Relaxed structures: Fm-3m CaO(100) on Fm-3m NaH(100)

1 cell of CaO(100) on 1 of NaH(100), with [01-1] along [011]; the film is strained by −0.7% and −0.7% in the plane and +0.6% along its normal. The learned potential PET-MAD placed the film on the substrate, for up to three pairs of terminations. DFT then relaxed up to 6 Å on each side of the interface, with the rest of the substrate held and the rest of the film rigid, and the same atoms of each slab alone.

The interface (8 Ca, 8 H, 8 Na and 8 O atoms), relaxed in r2SCAN+rVV10:
32
Lattice="3.3651 0 0 0 3.3651 0 0 0 50.4" pbc="T T F"
H 3.363 0.004 7.307
Na 1.685 1.683 7.329
Na 0.01 0.007 9.697
H 1.685 1.69 9.703
H 0 0 12.071
Na 1.683 1.683 12.071
Na 0 0 14.451
H 1.683 1.683 14.451
H 0 0 16.83
Na 1.683 1.683 16.83
Na 0 0 19.21
H 1.683 1.683 19.21
H 3.354 0.001 21.566
Na 1.672 1.681 21.571
Na 3.347 0.004 23.949
H 1.662 1.686 23.913
O 3.338 0.005 26.336
Ca 1.656 1.686 26.337
Ca 3.336 0.004 28.713
O 1.654 1.688 28.706
O 3.335 0.005 31.107
Ca 1.653 1.688 31.107
Ca 3.335 0.005 33.518
O 1.653 1.688 33.518
O 3.335 0.005 35.929
Ca 1.653 1.688 35.929
Ca 3.335 0.005 38.34
O 1.653 1.688 38.34
O 3.335 0.005 40.727
Ca 1.654 1.687 40.738
Ca 3.336 0.002 43.115
O 1.652 1.685 43.082

The strained slab of Fm-3m CaO(100) alone (8 Ca and 8 O atoms), relaxed in r2SCAN+rVV10:
16
Lattice="3.3651 0 0 0 3.3651 0 0 0 30.24" pbc="T T F"
Ca 1.648 1.688 6.738
O 3.33 0.006 6.761
Ca 3.33 0.006 9.108
O 1.647 1.689 9.099
O 3.33 0.007 11.504
Ca 1.648 1.689 11.504
Ca 3.33 0.007 13.915
O 1.648 1.689 13.915
O 3.33 0.007 16.326
Ca 1.648 1.689 16.326
Ca 3.33 0.007 18.737
O 1.648 1.689 18.737
O 3.329 0.007 21.124
Ca 1.648 1.688 21.136
Ca 3.331 0.004 23.512
O 1.647 1.687 23.479
